Relaxed structures from a DFT study of Cl substituting for Co at the coincidence interface of Si-terminated CoSi2(111) with Ti(0001)

They can include metastable forms and reference structures, such as a clean host or a free molecule. Learned potentials proposed many of the starting structures, and made any amorphous part.

A slab (ClCo34Si70Ti48, net moment 16.5 μB), relaxed in r2SCAN with the first 33 atoms held:
153
Lattice="9.3964 3.255 0 -7.5171 6.51 0 0 0 35.7" pbc="T T F"
Ti -2.58 3.977 13.349
Ti -0.26 5.552 13.349
Ti -2.784 6.773 13.349
Ti 3.94 2.814 13.506
Ti 2.346 4.963 13.506
Ti 5.004 5.27 13.506
Ti 0.183 2.941 13.698
Ti -5.062 4.899 13.698
Ti -0.744 8.462 13.698
Ti 1.878 1.007 14.305
Ti 7.6 4.387 14.305
Ti 1.812 7.653 14.305
Si -1.721 3.299 15.64
Si 1.962 3.299 15.58
Si 5.573 3.314 15.58
Si -3.801 6.369 15.64
Si 3.755 6.434 15.58
Si -0.102 6.635 15.64
Si 0.005 0.009 15.672
Co 3.778 2.088 16.165
Co -1.875 5.434 16.181
Co 1.797 5.467 16.165
Co 5.714 5.493 16.165
Co 0.105 2.149 16.272
Co -5.709 5.362 16.272
Co -0.02 8.791 16.272
Si 3.763 4.349 17.016
Si 1.924 1.046 17.115
Si -3.763 4.343 17.086
Si 0.015 4.344 17.086
Si 7.544 4.408 17.115
Si -1.876 7.615 17.086
Si 1.822 7.593 17.115
Ti 4.746 1.667 6.5
Ti 3.763 4.345 6.508
Ti 0.95 4.832 6.499
Ti -1.878 5.43 6.533
Ti 5.587 6.537 6.501
Ti 1.88 2.105 6.628
Ti -0.955 2.66 6.592
Ti 6.643 3.837 6.628
Ti -4.739 6.017 6.59
Ti 2.762 7.096 6.625
Ti 0.062 7.615 6.587
Ti 0.002 0.007 6.835
Ti -2.208 3.783 8.726
Ti -0.284 5.969 8.724
Ti -3.14 6.542 8.726
Ti 6.264 2.173 8.761
Ti 3.416 2.724 8.752
Ti 0.628 3.265 8.763
Ti -5.006 4.345 8.763
Ti 5.339 4.857 8.753
Ti 2.53 5.456 8.75
Ti 1.551 0.585 9.029
Ti 8.123 4.313 9.03
Ti 1.607 8.138 9.024
Ti 4.794 1.745 11.082
Ti 3.762 4.349 11.1
Ti 0.991 4.76 11.082
Ti -1.876 5.434 11.13
Ti 5.502 6.545 11.082
Ti -0.971 2.746 11.266
Ti -4.657 5.997 11.267
Ti 0.001 7.563 11.265
Ti 1.92 2.114 11.479
Ti 6.62 3.873 11.481
Ti 2.746 7.064 11.479
Ti 0.004 0.011 12.129
Si 3.769 2.166 18.546
Si -1.873 5.435 18.547
Si 1.872 5.435 18.545
Si 5.652 5.444 18.547
Si 0.029 2.181 18.59
Si -5.644 5.412 18.592
Si -0.008 8.708 18.591
Co -3.748 4.349 19.347
Co 3.766 4.348 19.279
Co 0.003 4.355 19.347
Co 1.904 1.084 19.363
Co 7.519 4.369 19.363
Co -1.877 7.6 19.351
Co 1.866 7.588 19.364
Si 0.005 0.006 20.125
Si -1.872 3.276 20.125
Si 1.891 3.266 20.105
Si 5.638 3.268 20.114
Si -3.742 6.51 20.126
Si -0.008 6.513 20.132
Si 3.764 6.51 20.105
Si 3.765 4.35 21.617
Si 1.889 1.091 21.661
Si -3.751 4.346 21.654
Si 0.009 4.351 21.651
Si 7.531 4.352 21.662
Si -1.88 7.609 21.66
Si 1.879 7.599 21.665
Co -1.867 3.266 22.419
Co 1.892 3.264 22.399
Co 5.643 3.276 22.414
Co -7.505 6.512 22.428
Co -3.757 6.513 22.424
Co -0.006 6.519 22.431
Co 3.765 6.512 22.403
Si 0.012 2.176 23.169
Si 3.768 2.18 23.17
Si -5.632 5.422 23.193
Si -1.878 5.431 23.196
Si 1.881 5.431 23.167
Si 5.646 5.436 23.184
Si 0.001 8.691 23.177
Si -1.867 3.254 24.706
Si 1.89 3.263 24.705
Si 5.646 3.277 24.723
Si -7.492 6.501 24.733
Si -3.747 6.522 24.713
Si -0.013 6.506 24.731
Si 3.757 6.516 24.698
Co 0.012 2.173 25.469
Co 3.768 2.177 25.474
Co -5.6 5.415 25.513
Co -1.897 5.411 25.51
Co 1.885 5.433 25.465
Co 5.638 5.456 25.495
Co 0.007 8.682 25.473
Si 0.01 4.342 26.238
Si 3.762 4.343 26.244
Si 7.521 4.34 26.239
Si 1.886 1.093 26.255
Si -3.749 4.338 26.296
Si -1.862 7.6 26.254
Si 1.881 7.604 26.258
Si 0.038 2.154 27.766
Si 3.768 2.2 27.766
Si -5.594 5.417 27.794
Si -1.888 5.406 27.785
Si 1.856 5.418 27.754
Si 5.632 5.463 27.777
Si 0.011 8.692 27.778
Co -0.033 4.334 28.525
Co 3.787 4.36 28.539
Co 7.476 4.392 28.524
Co -1.85 7.547 28.549
Co 1.893 1.048 28.553
Co 1.928 7.645 28.559
Si -0.069 0.061 29.193
Si 5.65 3.208 29.179
Si 1.873 3.263 29.191
Si 3.6 6.418 29.225
Si 0.07 6.521 29.186
Si -3.735 6.693 29.223
Si -1.807 3.221 29.278
Cl -2.824 3.811 31.019
